Relaxed crystal structures

La3BBi (Pm-3m), relaxed in r2SCAN:
{"group": "Pm-3m", "cell": {"a": 5.341}, "sites": [["La", "3c", 0, 0.5, 0.5], ["Bi", "1a", 0, 0, 0], ["B", "1b", 0.5, 0.5, 0.5]]}

La3AlP (Cmcm), relaxed in r2SCAN:
{"group": "Cmcm", "cell": {"a": 4.221, "b": 13.916, "c": 11.015}, "sites": [["La", "8f", 0, 0.3619, 0.0636], ["La", "4c", 0, 0.0698, 0.25], ["Al", "4c", 0, 0.7475, 0.25], ["P", "4a", 0, 0, 0]]}

La3GaN (Pm-3m), relaxed in PBEsol:
{"group": "Pm-3m", "cell": {"a": 4.997}, "sites": [["La", "3c", 0, 0.5, 0.5], ["Ga", "1a", 0, 0, 0], ["N", "1b", 0.5, 0.5, 0.5]]}

La3GaN (Imma), relaxed in r2SCAN:
{"group": "Imma", "cell": {"a": 7.181, "b": 10.114, "c": 7.152}, "sites": [["La", "4e", 0, 0.25, 0.038], ["La", "8g", 0.25, 0.5192, 0.25], ["Ga", "4e", 0, 0.25, 0.5023], ["N", "4a", 0, 0, 0]]}

Ac3GaN (Pnma), relaxed in r2SCAN:
{"group": "Pnma", "cell": {"a": 7.559, "b": 10.648, "c": 7.312}, "sites": [["Ac", "4c", 0.4815, 0.25, 0.0788], ["Ac", "8d", 0.297, 0.0386, 0.7034], ["Ga", "4c", 0.0523, 0.25, 0.9781], ["N", "4b", 0, 0, 0.5]]}

La3GaN (R-3c), relaxed in PBEsol:
{"group": "R-3c", "cell": {"a": 7.054, "c": 17.339}, "sites": [["La", "18e", 0.5289, 0, 0.25], ["Ga", "6a", 0, 0, 0.25], ["N", "6b", 0, 0, 0]]}

Ac3AlN (Pm-3m), relaxed in r2SCAN:
{"group": "Pm-3m", "cell": {"a": 5.321}, "sites": [["Ac", "3c", 0, 0.5, 0.5], ["Al", "1a", 0, 0, 0], ["N", "1b", 0.5, 0.5, 0.5]]}

Ac3AlN (P4/mbm), relaxed in r2SCAN:
{"group": "P4/mbm", "cell": {"a": 7.497, "c": 5.353}, "sites": [["Ac", "2a", 0, 0, 0], ["Ac", "4h", 0.2267, 0.7267, 0.5], ["Al", "2d", 0, 0.5, 0], ["N", "2b", 0, 0, 0.5]]}

La3TlN (Pm-3m), relaxed in PBEsol:
{"group": "Pm-3m", "cell": {"a": 5.062}, "sites": [["La", "3c", 0, 0.5, 0.5], ["Tl", "1a", 0, 0, 0], ["N", "1b", 0.5, 0.5, 0.5]]}

La3BN (Cmcm), relaxed in PBEsol:
{"group": "Cmcm", "cell": {"a": 3.734, "b": 11.963, "c": 9.555}, "sites": [["La", "8f", 0, 0.3635, 0.0675], ["La", "4c", 0, 0.0796, 0.25], ["B", "4c", 0, 0.7468, 0.25], ["N", "4a", 0, 0, 0]]}

La3GaN (Cmcm), relaxed in r2SCAN:
{"group": "Cmcm", "cell": {"a": 3.821, "b": 13.203, "c": 10.269}, "sites": [["La", "8f", 0, 0.3753, 0.0487], ["La", "4c", 0, 0.0546, 0.25], ["Ga", "4c", 0, 0.749, 0.25], ["N", "4a", 0, 0, 0]]}

La3GaN (R-3c), relaxed in r2SCAN:
{"group": "R-3c", "cell": {"a": 7.156, "c": 17.575}, "sites": [["La", "18e", 0.5285, 0, 0.25], ["Ga", "6a", 0, 0, 0.25], ["N", "6b", 0, 0, 0]]}
